Relaxed structures: GaAs/GaAs0.8125Sb0.1875 on AlAs0.875P0.125(001)

Each layer is strained to the substrate's lattice, and an alloy is one quasirandom cell.

Bulk GaAs0.8125Sb0.1875, strained in its (001) plane (GaAs0.8125Sb0.1875), relaxed in r2SCAN+rVV10:
{"group": "Pmm2", "cell": {"a": 7.976, "b": 7.976, "c": 11.645}, "sites": [["As", "1a", 0, 0, 0.4378], ["As", "1a", 0, 0, 0.9369], ["As", "1b", 0, 0.5, 0.4374], ["As", "1b", 0, 0.5, 0.9367], ["As", "1c", 0.5, 0, 0.4379], ["As", "4i", 0.2431, 0.2477, 0.1897], ["As", "4i", 0.2442, 0.2482, 0.6852], ["Ga", "2e", 0.2372, 0, 0.8077], ["Ga", "2e", 0.2474, 0, 0.3151], ["Ga", "2f", 0.2369, 0.5, 0.3078], ["Ga", "2f", 0.2393, 0.5, 0.8062], ["Ga", "2g", 0, 0.2482, 0.0597], ["Ga", "2g", 0, 0.2498, 0.5585], ["Ga", "2h", 0.5, 0.2395, 0.5685], ["Ga", "2h", 0.5, 0.2499, 0.0769], ["Sb", "1c", 0.5, 0, 0.9378], ["Sb", "1d", 0.5, 0.5, 0.4369], ["Sb", "1d", 0.5, 0.5, 0.9382]]}

A superlattice of the two layers (44 As, 48 Ga and 4 Sb atoms), relaxed in r2SCAN:
96
Lattice="7.9762 0 0 0 7.9762 0 0 0 34.4521" pbc="T T T"
Ga 0 0.005 0.697
Ga 3.988 0.088 0.747
Ga 3.988 3.9 0.747
Ga 0 3.983 0.697
As 1.983 0.019 2.141
As 5.994 0.019 2.141
As 1.983 3.969 2.141
As 5.994 3.969 2.141
Ga 1.998 5.982 3.542
Ga 5.978 5.982 3.542
Ga 1.975 1.994 3.577
Ga 6.001 1.994 3.577
As 0 1.994 5.007
As 3.988 1.994 4.972
As 0 5.982 4.963
As 3.988 5.982 4.968
Ga 3.988 0 6.391
Ga 0 3.997 6.401
Ga 3.988 3.988 6.391
Ga 0 7.967 6.401
As 1.996 3.991 7.814
As 5.98 3.991 7.814
As 1.996 7.973 7.814
As 5.98 7.973 7.814
Ga 1.994 1.994 9.231
Ga 5.982 1.994 9.231
Ga 1.996 5.982 9.234
Ga 5.98 5.982 9.234
As 3.988 1.994 10.649
As 0 5.982 10.65
As 3.988 5.982 10.648
As 0 1.994 10.65
Ga 0 3.989 12.069
Ga 3.988 3.991 12.065
Ga 0 7.975 12.069
Ga 3.988 7.973 12.065
As 1.997 3.993 13.484
As 5.979 3.993 13.484
As 1.997 7.971 13.484
As 5.979 7.971 13.484
Ga 2.004 1.994 14.891
Ga 5.972 1.994 14.891
Ga 1.993 5.982 14.912
Ga 5.983 5.982 14.912
As 0 1.994 16.286
As 3.988 1.994 16.325
As 0 5.982 16.336
As 3.988 5.982 16.333
Ga 0 0.027 17.724
Ga 3.988 0.002 17.747
Ga 0 3.961 17.724
Ga 3.988 3.986 17.747
As 1.983 0.022 19.155
As 5.993 0.022 19.155
As 1.983 3.966 19.155
As 5.993 3.966 19.155
Ga 1.919 5.982 20.529
Ga 6.058 5.982 20.529
Ga 2.002 1.994 20.618
Ga 5.974 1.994 20.618
As 0 1.994 22.021
As 0 5.982 22.012
As 3.988 1.994 22.078
Sb 3.988 5.982 22.065
Ga 0 0.002 23.436
Ga 0 3.986 23.436
Ga 3.988 0.083 23.592
Ga 3.988 3.905 23.592
As 1.939 0.014 24.932
As 6.037 0.014 24.932
As 1.939 3.974 24.932
As 6.037 3.974 24.932
Ga 1.906 5.982 26.345
Ga 6.07 5.982 26.344
Ga 1.89 1.994 26.361
Ga 6.086 1.994 26.361
As 0 1.994 27.866
Sb 3.988 1.994 27.881
As 0 5.982 27.865
Sb 3.988 5.982 27.884
Ga 0 0.014 29.295
Ga 0 3.974 29.295
Ga 3.988 0 29.505
Ga 3.988 3.988 29.505
As 1.933 0.016 30.816
As 6.044 0.016 30.816
As 1.933 3.972 30.816
As 6.044 3.972 30.816
Ga 1.88 5.982 32.199
Ga 6.097 5.982 32.199
Ga 1.963 1.994 32.274
Ga 6.013 1.994 32.274
As 0 1.994 33.729
As 3.988 1.994 33.68
As 0 5.982 33.73
Sb 3.988 5.982 33.68
